Relaxed structures from a DFT study of Br in place of one Co atom 3.8 Å below the Si-terminated CoSi2(111) surface

They can include metastable forms, forms that only their symmetry keeps from distorting, and reference structures, such as a clean host or a free molecule. Many lattices were held, and may come from another functional. Learned potentials proposed many of the starting structures, and made any amorphous part.

A slab (1 Br, 15 Co and 32 Si atoms), relaxed in rev-vdW-DF2 with the first 12 atoms held:
48
Lattice="7.5604 0 0 -3.7802 6.5475 0 0 0 24.3" pbc="T T F"
Si 0 2.183 5.5
Si 3.78 2.183 5.5
Si -1.89 5.456 5.5
Si 1.89 5.456 5.5
Co 1.89 1.091 6.272
Co 5.67 1.091 6.272
Co 0 4.365 6.272
Co 3.78 4.365 6.272
Si 0 0 7.043
Si 3.78 0 7.043
Si -1.89 3.274 7.043
Si 1.89 3.274 7.043
Si 1.889 1.098 8.561
Si 5.671 1.091 8.556
Si 0.005 4.36 8.561
Si 3.774 4.361 8.565
Co -0.002 0.003 9.357
Co 3.781 0.001 9.352
Co 1.889 3.273 9.409
Co 5.672 3.27 9.356
Si -1.89 5.456 10.094
Si -0.006 2.179 10.164
Si 3.785 2.178 10.152
Si 1.889 5.463 10.151
Si 3.779 0.001 11.651
Si 7.555 0.001 11.658
Si 1.881 3.269 11.721
Si 5.669 3.269 11.658
Co -1.89 5.457 12.394
Co -0.037 2.161 12.505
Co 3.799 2.167 12.481
Co 1.884 5.482 12.48
Si 1.891 1.091 13.207
Si 5.659 1.085 13.226
Si -0.001 4.367 13.206
Si 3.778 4.365 13.194
Si -1.887 5.46 14.699
Si -0.05 2.155 14.82
Si 3.832 2.161 14.786
Si 1.895 5.515 14.785
Co 1.913 1.098 15.517
Co 0.014 4.383 15.516
Co 3.768 4.362 15.502
Si 1.889 3.275 16.142
Si -1.882 3.405 16.185
Si -3.66 6.491 16.188
Si -0.005 6.546 16.207
Br 4.976 0.689 18.088

A slab (1 Br, 15 Co and 32 Si atoms), relaxed in rev-vdW-DF2 with the first 12 atoms held:
48
Lattice="7.5604 0 0 -3.7802 6.5475 0 0 0 24.3" pbc="T T F"
Si 0 2.183 5.5
Si 3.78 2.183 5.5
Si -1.89 5.456 5.5
Si 1.89 5.456 5.5
Co 1.89 1.091 6.272
Co 5.67 1.091 6.272
Co 0 4.365 6.272
Co 3.78 4.365 6.272
Si 0 0 7.043
Si 3.78 0 7.043
Si -1.89 3.274 7.043
Si 1.89 3.274 7.043
Si 1.891 1.098 8.56
Si 5.671 1.091 8.555
Si 0.007 4.361 8.566
Si 3.775 4.361 8.561
Co 3.783 0.003 9.357
Co 7.559 0 9.354
Co 1.891 3.273 9.41
Co 5.669 3.27 9.357
Si -1.889 5.456 10.093
Si -0.005 2.178 10.153
Si 3.787 2.178 10.158
Si 1.891 5.462 10.154
Si 3.787 0 11.658
Si 1.897 3.269 11.722
Si 5.673 3.266 11.658
Si -3.779 6.546 11.652
Co -1.888 5.453 12.393
Co -0.022 2.165 12.485
Co 3.817 2.16 12.498
Co 1.894 5.482 12.485
Si 1.889 1.088 13.2
Si 5.68 1.085 13.228
Si 0.002 4.363 13.197
Si 3.782 4.366 13.2
Si -1.889 5.454 14.7
Si -0.049 2.156 14.791
Si 3.83 2.152 14.814
Si 1.888 5.51 14.791
Co 1.875 1.092 15.505
Co 0.016 4.355 15.507
Co 3.771 4.375 15.506
Si 1.896 3.269 16.141
Si -1.897 3.403 16.188
Si -3.776 6.544 16.192
Si -0.117 6.487 16.188
Br 6.436 0.648 18.116

A slab (1 Br, 15 Co and 32 Si atoms), relaxed in rev-vdW-DF2 with the first 12 atoms held:
48
Lattice="7.5604 0 0 -3.7802 6.5475 0 0 0 24.3" pbc="T T F"
Si 0 2.183 5.5
Si 3.78 2.183 5.5
Si -1.89 5.456 5.5
Si 1.89 5.456 5.5
Co 1.89 1.091 6.272
Co 5.67 1.091 6.272
Co 0 4.365 6.272
Co 3.78 4.365 6.272
Si 0 0 7.043
Si 3.78 0 7.043
Si -1.89 3.274 7.043
Si 1.89 3.274 7.043
Si 5.67 1.114 8.531
Si -0.02 4.354 8.531
Si 3.8 4.354 8.531
Si 1.89 1.091 8.552
Co -1.89 3.274 9.4
Co 1.89 3.277 9.432
Co 0.003 6.546 9.432
Co 3.777 6.546 9.432
Si 1.89 5.456 9.871
Si -0.036 2.203 10.179
Si 3.816 2.203 10.179
Si -1.89 5.415 10.179
Si 0.261 0.15 11.652
Si 3.52 0.151 11.652
Si 1.89 2.973 11.652
Si -1.89 3.274 11.68
Co 0.005 2.18 12.63
Co 3.775 2.18 12.63
Co -1.89 5.462 12.63
Br 1.891 5.457 12.728
Si 1.89 1.091 13.552
Si 5.67 1.41 13.587
Si -0.275 4.206 13.587
Si 4.056 4.206 13.587
Si 0.035 2.163 15.064
Si 3.746 2.163 15.065
Si -1.89 5.497 15.064
Si 1.891 5.457 15.617
Co 5.671 1.109 15.809
Co -0.014 4.357 15.809
Co 3.795 4.357 15.809
Co 1.89 1.091 15.858
Si -1.89 3.274 16.53
Si 0.052 0.03 16.553
Si 3.729 0.03 16.553
Si 1.89 3.215 16.553
